Relaxed structures: Im-3m Fe(100) on P42/mnm GeO2(100)

3 cells of Fe(100) on 2 of GeO2(100), with [001] along [001]; the film is strained by +2.7% and +0.7% in the plane and −1.9% along its normal. The learned potential PET-MAD placed the film on the substrate, for up to three pairs of terminations. DFT then relaxed up to 6 Å on each side of the interface, with the rest of the substrate held and the rest of the film rigid, and the same atoms of each slab alone.

The strained slab of Im-3m Fe(100) alone (Fe27), relaxed in r2SCAN+rVV10:
27
Lattice="2.8753 0 0 0 8.7991 0 0 0 25.6" pbc="T T F"
Fe 2.873 0.748 7.263
Fe 2.873 3.681 7.263
Fe 2.873 6.614 7.263
Fe 1.436 2.214 8.569
Fe 1.436 5.147 8.569
Fe 1.436 8.08 8.569
Fe 2.874 0.748 10.003
Fe 2.874 3.681 10.003
Fe 2.874 6.614 10.003
Fe 1.436 2.214 11.399
Fe 1.436 5.147 11.399
Fe 1.436 8.081 11.399
Fe 2.873 0.748 12.8
Fe 2.873 3.681 12.8
Fe 2.873 6.614 12.8
Fe 1.436 2.214 14.2
Fe 1.436 5.147 14.2
Fe 1.436 8.08 14.2
Fe 2.873 0.748 15.601
Fe 2.873 3.681 15.601
Fe 2.873 6.614 15.601
Fe 1.436 2.214 17.001
Fe 1.436 5.147 17.001
Fe 1.436 8.08 17.001
Fe 2.873 0.748 18.402
Fe 2.873 3.681 18.402
Fe 2.873 6.614 18.402
